Relaxed crystal structures

RbCaF3 (Pm-3m), relaxed in PBE:
{"group": "Pm-3m", "cell": {"a": 4.515}, "sites": [["Rb", "1a", 0, 0, 0], ["Ca", "1b", 0.5, 0.5, 0.5], ["F", "3c", 0, 0.5, 0.5]]}

RbSbF6 (R-3), relaxed in PBE:
{"group": "R-3", "cell": {"a": 7.96, "c": 8.073}, "sites": [["Sb", "3a", 0, 0, 0], ["Rb", "3b", 0, 0, 0.5], ["F", "18f", 0.1391, 0.2229, 0.1405]]}

RbSbF6 (Fm-3m), relaxed in PBE:
{"group": "Fm-3m", "cell": {"a": 9.528}, "sites": [["Sb", "4a", 0, 0, 0], ["Rb", "4b", 0.5, 0.5, 0.5], ["F", "24e", 0.2016, 0, 0]]}

RbSbF6 (P63mc), relaxed in PBE:
{"group": "P6_3mc", "cell": {"a": 7.174, "c": 11.974}, "sites": [["Sb", "2b", "1/3", "2/3", 0.25], ["Rb", "2b", "1/3", "2/3", 0.5653], ["F", "6c", 0.4596, 0.5404, 0.1569], ["F", "6c", 0.2088, 0.7912, 0.345]]}

RbBiF6 (R-3), relaxed in PBE:
{"group": "R-3", "cell": {"a": 8.059, "c": 8.193}, "sites": [["Bi", "3a", 0, 0, 0], ["Rb", "3b", 0, 0, 0.5], ["F", "18f", 0.1556, 0.2289, 0.1483]]}

RbIF6 (P63mc), relaxed in PBE:
{"group": "P6_3mc", "cell": {"a": 7.673, "c": 11.722}, "sites": [["I", "2b", "1/3", "2/3", 0.25], ["Rb", "2b", "1/3", "2/3", 0.5875], ["F", "6c", 0.4714, 0.5286, 0.1697], ["F", "6c", 0.2199, 0.7801, 0.3569]]}

RbIF6 (R-3m), relaxed in PBE:
{"group": "R-3m", "cell": {"a": 5.9, "c": 16.662}, "sites": [["Rb", "3a", 0, 0, 0], ["I", "3b", 0, 0, 0.5], ["F", "18h", 0.1591, 0.8409, 0.4287]]}

RbIF6 (R-3), relaxed in PBE:
{"group": "R-3", "cell": {"a": 8.093, "c": 8.221}, "sites": [["I", "3a", 0, 0, 0], ["Rb", "3b", 0, 0, 0.5], ["F", "18f", 0.144, 0.2278, 0.1467]]}

RbIF6 (Fm-3m), relaxed in PBE:
{"group": "Fm-3m", "cell": {"a": 9.737}, "sites": [["I", "4a", 0, 0, 0], ["Rb", "4b", 0.5, 0.5, 0.5], ["F", "24e", 0.2069, 0, 0]]}
